Relaxed structures from a DFT study of chd adsorbed on Al-terminated RuAl(100)

They can include metastable forms and reference structures, such as a clean host or a free molecule. Learned potentials proposed many of the starting structures, and made any amorphous part.

A slab (Al48C6H8Ru36), relaxed in rev-vdW-DF2 with the first 48 atoms held:
98
Lattice="10.7907 0 0 -4.1503 9.9606 0 0 0 25" pbc="T T F"
Al 0 0 6
Al 4.15 0.83 6
Al 8.3 1.66 6
Al 1.66 2.49 6
Al 5.81 3.32 6
Al -0.83 4.15 6
Al 3.32 4.98 6
Al 7.471 5.81 6
Al 0.83 6.64 6
Al 4.98 7.471 6
Al -1.66 8.3 6
Al 2.49 9.131 6
Ru 2.075 0.415 7.496
Ru 6.225 1.245 7.496
Ru -0.415 2.075 7.496
Ru 3.735 2.905 7.496
Ru 7.886 3.735 7.496
Ru 1.245 4.565 7.496
Ru 5.395 5.395 7.496
Ru -1.245 6.225 7.496
Ru 2.905 7.056 7.496
Ru 7.055 7.886 7.496
Ru 0.415 8.716 7.496
Ru 4.565 9.546 7.496
Al 0 0 8.993
Al 4.15 0.83 8.993
Al 8.3 1.66 8.993
Al 1.66 2.49 8.993
Al 5.81 3.32 8.993
Al -0.83 4.15 8.993
Al 3.32 4.98 8.993
Al 7.471 5.81 8.993
Al 0.83 6.64 8.993
Al 4.98 7.471 8.993
Al -1.66 8.3 8.993
Al 2.49 9.131 8.993
Ru 2.075 0.415 10.489
Ru 6.225 1.245 10.489
Ru -0.415 2.075 10.489
Ru 3.735 2.905 10.489
Ru 7.886 3.735 10.489
Ru 1.245 4.565 10.489
Ru 5.395 5.395 10.489
Ru -1.245 6.225 10.489
Ru 2.905 7.056 10.489
Ru 7.055 7.886 10.489
Ru 0.415 8.716 10.489
Ru 4.565 9.546 10.489
Al 0.004 0.022 11.985
Al 4.142 0.821 11.976
Al 8.31 1.666 11.975
Al 1.657 2.471 11.984
Al 5.823 3.321 11.968
Al -0.829 4.143 11.988
Al 3.31 4.98 11.969
Al 7.464 5.812 11.965
Al 0.842 6.641 11.979
Al 4.982 7.474 11.971
Al -1.664 8.309 11.988
Al 2.482 9.125 11.972
Ru 6.227 1.245 13.514
Ru 3.746 2.897 13.515
Ru 7.912 3.739 13.543
Ru 1.225 4.56 13.522
Ru 5.387 5.393 13.509
Ru -1.237 6.228 13.473
Ru 2.898 7.053 13.539
Ru 7.069 7.905 13.531
Ru 0.395 8.696 13.533
Ru 4.56 9.552 13.516
Ru 2.082 0.379 13.57
Ru -0.421 2.116 13.572
Al 7.483 5.817 14.742
Al 10.783 0.015 14.803
Al 4.158 0.809 14.797
Al 8.299 1.665 14.808
Al 1.67 2.49 14.79
Al 5.828 3.329 14.785
Al 3.302 4.97 14.774
Al 4.99 7.471 14.779
Al 2.471 9.126 14.782
Al 0.804 6.62 14.881
Al -1.647 8.206 15.03
Al -0.841 4.253 15.062
H 7.551 6.368 16.694
C -0.607 4.781 17.067
C 0.366 5.91 17.13
C -1.462 7.627 17.09
C -0.064 7.222 17.215
H 1.425 5.703 17.322
H 0.683 8.006 17.378
H -0.143 3.885 17.52
C -2.464 6.534 17.495
H -1.642 8.574 17.623
H 8.156 4.397 17.813
C -1.856 5.175 17.884
H 7.69 6.897 18.321
H -1.567 5.235 18.951

A slab (Al48C6H8Ru36), relaxed in rev-vdW-DF2 with the first 48 atoms held:
98
Lattice="10.7907 0 0 -4.1503 9.9606 0 0 0 25" pbc="T T F"
Al 0 0 6
Al 4.15 0.83 6
Al 8.3 1.66 6
Al 1.66 2.49 6
Al 5.81 3.32 6
Al -0.83 4.15 6
Al 3.32 4.98 6
Al 7.471 5.81 6
Al 0.83 6.64 6
Al 4.98 7.471 6
Al -1.66 8.3 6
Al 2.49 9.131 6
Ru 2.075 0.415 7.496
Ru 6.225 1.245 7.496
Ru -0.415 2.075 7.496
Ru 3.735 2.905 7.496
Ru 7.886 3.735 7.496
Ru 1.245 4.565 7.496
Ru 5.395 5.395 7.496
Ru -1.245 6.225 7.496
Ru 2.905 7.056 7.496
Ru 7.055 7.886 7.496
Ru 0.415 8.716 7.496
Ru 4.565 9.546 7.496
Al 0 0 8.993
Al 4.15 0.83 8.993
Al 8.3 1.66 8.993
Al 1.66 2.49 8.993
Al 5.81 3.32 8.993
Al -0.83 4.15 8.993
Al 3.32 4.98 8.993
Al 7.471 5.81 8.993
Al 0.83 6.64 8.993
Al 4.98 7.471 8.993
Al -1.66 8.3 8.993
Al 2.49 9.131 8.993
Ru 2.075 0.415 10.489
Ru 6.225 1.245 10.489
Ru -0.415 2.075 10.489
Ru 3.735 2.905 10.489
Ru 7.886 3.735 10.489
Ru 1.245 4.565 10.489
Ru 5.395 5.395 10.489
Ru -1.245 6.225 10.489
Ru 2.905 7.056 10.489
Ru 7.055 7.886 10.489
Ru 0.415 8.716 10.489
Ru 4.565 9.546 10.489
Al 10.767 0.003 11.985
Al 4.151 0.826 11.97
Al 8.3 1.657 11.976
Al 1.655 2.49 11.97
Al 5.813 3.318 11.966
Al -0.83 4.153 11.979
Al 3.317 4.982 11.966
Al 7.475 5.825 11.978
Al 0.827 6.639 11.976
Al 4.992 7.48 11.978
Al -1.648 8.28 11.985
Al 2.492 9.132 11.979
Ru 2.05 0.378 13.469
Ru 6.213 1.245 13.533
Ru -0.41 2.064 13.539
Ru 3.736 2.906 13.517
Ru 7.88 3.741 13.52
Ru 1.249 4.554 13.533
Ru 5.396 5.396 13.519
Ru 2.912 7.053 13.52
Ru 7.084 7.929 13.545
Ru 0.403 8.716 13.539
Ru -1.246 6.239 13.55
Ru 4.578 9.55 13.55
Al 4.089 0.821 14.789
Al 8.301 1.663 14.79
Al 1.675 2.431 14.789
Al 5.807 3.321 14.796
Al -0.831 4.148 14.792
Al 3.322 4.977 14.796
Al 7.468 5.837 14.786
Al 0.833 6.642 14.79
Al 5.006 7.478 14.786
Al 2.488 9.128 14.792
Al 0.017 0.019 15.039
Al -1.649 8.323 15.039
C 0.134 0.047 17.111
C -1.668 8.442 17.111
H 7.702 6.782 17.175
H 5.787 8.059 17.176
H 10.078 0.689 17.41
H -0.75 7.907 17.41
C 1.423 0.669 17.459
C -1.589 9.871 17.459
H 3.526 0.359 17.723
H 1.466 1.733 17.723
C -2.903 7.741 17.711
C 6.602 8.598 17.712
H -2.677 7.44 18.75
H 6.238 8.691 18.75

A slab (Al48C6H8Ru36), relaxed in rev-vdW-DF2 with the first 48 atoms held:
98
Lattice="10.7907 0 0 -4.1503 9.9606 0 0 0 25" pbc="T T F"
Al 0 0 6
Al 4.15 0.83 6
Al 8.3 1.66 6
Al 1.66 2.49 6
Al 5.81 3.32 6
Al -0.83 4.15 6
Al 3.32 4.98 6
Al 7.471 5.81 6
Al 0.83 6.64 6
Al 4.98 7.471 6
Al -1.66 8.3 6
Al 2.49 9.131 6
Ru 2.075 0.415 7.496
Ru 6.225 1.245 7.496
Ru -0.415 2.075 7.496
Ru 3.735 2.905 7.496
Ru 7.886 3.735 7.496
Ru 1.245 4.565 7.496
Ru 5.395 5.395 7.496
Ru -1.245 6.225 7.496
Ru 2.905 7.056 7.496
Ru 7.055 7.886 7.496
Ru 0.415 8.716 7.496
Ru 4.565 9.546 7.496
Al 0 0 8.993
Al 4.15 0.83 8.993
Al 8.3 1.66 8.993
Al 1.66 2.49 8.993
Al 5.81 3.32 8.993
Al -0.83 4.15 8.993
Al 3.32 4.98 8.993
Al 7.471 5.81 8.993
Al 0.83 6.64 8.993
Al 4.98 7.471 8.993
Al -1.66 8.3 8.993
Al 2.49 9.131 8.993
Ru 2.075 0.415 10.489
Ru 6.225 1.245 10.489
Ru -0.415 2.075 10.489
Ru 3.735 2.905 10.489
Ru 7.886 3.735 10.489
Ru 1.245 4.565 10.489
Ru 5.395 5.395 10.489
Ru -1.245 6.225 10.489
Ru 2.905 7.056 10.489
Ru 7.055 7.886 10.489
Ru 0.415 8.716 10.489
Ru 4.565 9.546 10.489
Al 4.15 0.828 11.978
Al 8.298 1.663 11.966
Al 1.665 2.491 11.971
Al 5.811 3.323 11.976
Al -0.831 4.155 11.971
Al 3.344 4.977 11.985
Al 7.469 5.809 11.979
Al 0.818 6.661 11.985
Al 4.968 7.461 11.978
Al -1.657 8.302 11.976
Al 2.486 9.116 11.978
Al -4.147 9.959 11.966
Ru 2.071 0.427 13.533
Ru 6.23 1.24 13.52
Ru -0.416 2.074 13.517
Ru 3.73 2.916 13.539
Ru 7.898 3.736 13.533
Ru 1.27 4.603 13.47
Ru 5.383 5.391 13.55
Ru -1.233 6.225 13.539
Ru 2.876 7.012 13.545
Ru 7.048 7.888 13.52
Ru 4.565 9.545 13.519
Ru 0.416 8.702 13.55
Al -0.002 0.003 14.796
Al 4.152 0.833 14.792
Al 8.304 1.66 14.796
Al 1.645 2.55 14.789
Al 5.81 3.317 14.79
Al -0.769 4.159 14.789
Al 7.472 5.813 14.792
Al 4.955 7.463 14.786
Al -1.663 8.299 14.79
Al 2.493 9.104 14.786
Al 3.304 4.962 15.038
Al 0.82 6.618 15.04
C 3.192 4.94 17.111
C 0.84 6.499 17.112
H 4.167 6.896 17.154
H 2.249 8.168 17.189
H 4.041 4.301 17.41
H -0.08 7.032 17.411
C 1.905 4.315 17.463
C 0.765 5.07 17.462
H 1.866 3.252 17.728
H -0.199 4.619 17.727
C 3.363 6.353 17.704
C 2.072 7.202 17.716
H 3.743 6.268 18.737
H 1.847 7.489 18.758
